Relaxed surfaces of CoNiB (Pnma)

Miller indices refer to the conventional cell with roughly a = 5.4 Å, b = 3.1 Å, c = 6.3 Å. A slab's termination, or an adsorbate's site, needn't be the most stable one. Unless it was free, the lattice is the bulk crystal's, which may come from another functional.

A (210) slab (24 B, 24 Co and 24 Ni atoms, net moment 37.4 μB), relaxed in r2SCAN:
72
Lattice="6.2255 0 0 0 8.2993 0 0 0 25.168" pbc="T T F"
B 3.87 0.117 7.189
B 5.469 4.266 7.189
Co 5.108 2.206 7.311
Co 4.23 6.355 7.311
Ni 3.481 4.039 7.38
Ni 5.857 8.188 7.38
Ni 2.712 1.757 7.5
Ni 0.401 5.906 7.5
B 0.784 1.482 8.007
Co 1.013 3.579 7.974
B 2.328 5.631 8.007
Co 2.099 7.729 7.974
B 3.832 2.721 8.937
B 5.506 6.871 8.937
Co 4.181 0.589 9.158
Co 5.158 4.739 9.158
Ni 5.815 2.386 9.528
Ni 3.524 6.535 9.528
Ni 0.394 0.168 9.608
Ni 2.719 4.317 9.608
Co 2.045 1.98 9.892
Co 1.068 6.129 9.892
B 0.77 3.959 10.053
B 2.343 8.108 10.053
B 5.477 1.069 11.085
Co 4.147 3.063 11.138
B 3.862 5.219 11.085
Co 5.192 7.212 11.138
Ni 3.508 0.729 11.483
Ni 5.83 4.879 11.483
Ni 0.422 2.67 11.685
Ni 2.69 6.82 11.685
Co 1.048 0.34 11.959
Co 2.065 4.49 11.959
B 2.373 2.327 12.072
B 0.74 6.476 12.072
B 5.486 3.605 13.096
B 3.852 7.755 13.096
Co 5.178 1.443 13.209
Co 4.161 5.592 13.209
Ni 3.535 3.262 13.483
Ni 5.803 7.412 13.483
Ni 2.718 1.053 13.685
Ni 0.395 5.203 13.685
Co 1.034 2.869 14.03
Co 2.079 7.019 14.03
B 0.749 0.713 14.083
B 2.364 4.863 14.083
B 3.883 1.973 15.115
B 5.456 6.123 15.115
Co 5.158 3.953 15.276
Co 4.18 8.102 15.276
Ni 5.832 1.615 15.56
Ni 2.702 3.546 15.64
Ni 3.507 5.764 15.56
Ni 0.411 7.696 15.64
Co 2.045 1.193 16.01
Co 1.068 5.343 16.01
B 0.72 3.211 16.231
B 2.393 7.36 16.231
B 5.441 0.301 17.161
Co 4.126 2.353 17.194
B 3.897 4.45 17.161
Co 5.212 6.502 17.194
Ni 3.514 0.026 17.668
Ni 5.825 4.175 17.668
Ni 0.368 1.893 17.788
Ni 2.744 6.043 17.788
Co 1.995 3.726 17.857
Co 1.118 7.876 17.857
B 2.356 1.666 17.979
B 0.757 5.815 17.979
